Relaxed structures from a DFT study of one S atom on free-standing monolayer h-BN with a single N vacancy; the relaxed defect's two sides differ

They can include metastable forms, forms that only their symmetry keeps from distorting, and reference structures, such as a clean host or a free molecule. Many lattices were held, and may come from another functional. Learned potentials proposed many of the starting structures, and made any amorphous part.

A sheet (36 B, 35 N and 1 S atoms, net moment 1 μB), relaxed in r2SCAN+rVV10:
72
Lattice="14.9898 0 0 -7.4949 12.9816 0 0 0 14" pbc="T T F"
B 7.51 2.874 6.148
N 7.51 4.317 6.138
B 8.76 5.039 6.145
B 6.261 0.711 6.181
B 8.76 0.711 6.179
N 6.26 2.153 6.165
N 8.761 2.153 6.161
B 5.01 2.874 6.197
B 10.011 2.874 6.19
N -2.481 4.318 6.226
N 2.512 4.318 6.235
N 5.011 4.317 6.168
N 10.01 4.317 6.158
B -1.233 5.041 6.238
B 1.264 5.041 6.243
B 3.762 5.038 6.185
B 6.261 5.039 6.151
B 11.259 5.039 6.174
N -3.732 6.481 6.16
N -1.234 6.482 6.183
N 1.265 6.482 6.189
N 3.763 6.481 6.171
N 6.261 6.482 6.166
N 8.759 6.482 6.16
B -2.482 7.202 6.171
B 0.016 7.203 6.181
B 2.513 7.202 6.18
B 5.012 7.203 6.184
B 7.51 7.205 6.193
B 10.009 7.203 6.176
N -4.98 8.646 6.229
N -2.482 8.644 6.183
N 0.015 8.644 6.169
N 2.513 8.644 6.19
N 5.011 8.646 6.234
B -3.73 9.365 6.239
B -1.233 9.365 6.179
B 1.264 9.365 6.183
B 3.76 9.365 6.244
N -1.233 10.808 6.186
N 1.264 10.808 6.188
B -2.481 11.527 6.241
B 0.015 11.529 6.176
B 2.512 11.527 6.242
N -2.483 12.97 6.233
N 0.015 12.971 6.165
N 2.514 12.97 6.23
B 3.766 0.709 6.323
B 11.254 0.71 6.318
N 3.761 2.153 6.28
N 11.26 2.153 6.272
B 2.514 2.879 6.323
B 12.507 2.879 6.315
N 0.015 4.323 6.307
N 7.51 8.647 6.275
B 6.258 9.364 6.321
B 8.763 9.364 6.319
N -3.727 10.805 6.308
N 3.758 10.805 6.31
B 0.015 2.889 6.45
N -1.235 2.167 6.489
N 1.265 2.167 6.492
N -6.219 10.801 6.492
N 6.25 10.802 6.492
B -4.969 11.522 6.452
B 5 11.522 6.452
N -4.97 12.966 6.495
N 5.001 12.966 6.491
B 1.323 0.745 6.704
B 13.696 0.746 6.703
B 7.511 11.462 6.703
S -7.482 12.973 7.862
